Triclinic CoRh3As4P4 from first principles

This crystal was derived from RhAsP (P21/c; itself a constructed crystal) by replacing 25% of the Rh by Co in an ordered pattern.

How was it computed?
We optimised the atoms and lattice with plane-wave HSE06 in VASP. We then ran the hybrid r2SCAN0 (VASP) on the result. For comparison we relaxed it with r2SCAN (VASP).

Computing times, on virtual CPUs of a shared AMD EPYC server
Method | k-points | One run
HSE06 (VASP) | 2×2×2 | 7.8 min on 8 CPUs
r2SCAN (VASP) | 5×4×5 | 4.8 min on 6 CPUs
r2SCAN0 (VASP) | 3×2×3 | 5.6 min on 16 CPUs
One run is the wall time to compute the 12-atom cell from scratch, at fixed geometry with those k-points, plus any analysis of its bands, orbitals and charges, which differs between methods. Semilocal runs correct the energies, forces and stresses of HSE06 (VASP) for a coarse k-mesh, and a single run's time leaves them out.

The r2SCAN0 k-mesh misses a band edge, which was reached by a step of 0.41 eV along the r2SCAN bands. The properties listed below are for a state with no moment on Co. The formation energy's elemental references include orthorhombic P. Optical values are for the mean permittivity over polarisations, from direct transitions, broadened by 0.1 eV or more, and lack excitons, local fields and phonons. They have a k-mesh of their own (8×6×8), which can leave them a few per cent off. For r2SCAN0 they come from the transitions of r2SCAN, all moved by the difference between the direct gaps, which can jump by a few tenths of an eV where that gap changes its k-point or its bands. For HSE06 they come from its own bands, often on a coarser mesh. The onset of absorption is not the band gap. In tests on known crystals, it was typically 23% too low in PBEsol and 8% too low in r2SCAN, but 9% too high with the hybrid HSE06. r2SCAN0 is a global hybrid on r2SCAN. r2SCAN0 typically makes a semiconductor's gap 0.7 eV too wide. The HSE06 k-mesh is coarse, which can put its gap about 0.1 eV off.

Where are the atoms?
The crystal is triclinic, P1 (No. 1), with a = 5.851 Å, b = 5.857 Å, c = 5.899 Å, α = 90.0°, β = 66.1°, γ = 89.9°. Its sites are P (0.163, 0.874, 0.169), (0.851, 0.126, 0.816), (0.841, 0.371, 0.319), (0.161, 0.637, 0.682); As (0.338, 0.369, 0.858), (0.661, 0.623, 0.139), (0.650, 0.879, 0.645), (0.333, 0.121, 0.371); Co (0.219, 0.991, 0.791); Rh (0.781, 0.008, 0.210), (0.782, 0.492, 0.710), (0.220, 0.510, 0.290).

What is known of its stability?
Its HSE06 energy of mixing from RhAsP and CoAsP in the P21/c structure is +16 meV/atom.

What does the calculation predict?
Band gap (eV): HSE06 gives 0.72, r2SCAN gives 0.43, r2SCAN0 gives 1.57
Formation energy (eV/atom): HSE06 gives −0.690, r2SCAN gives −0.599
Volume per atom (Å³): HSE06 gives 15.40, r2SCAN gives 15.77
Onset of strong absorption (10 per μm), in eV: HSE06 gives 1.59, r2SCAN gives 1.15, r2SCAN0 gives 2.11

In HSE06 the gap is indirect.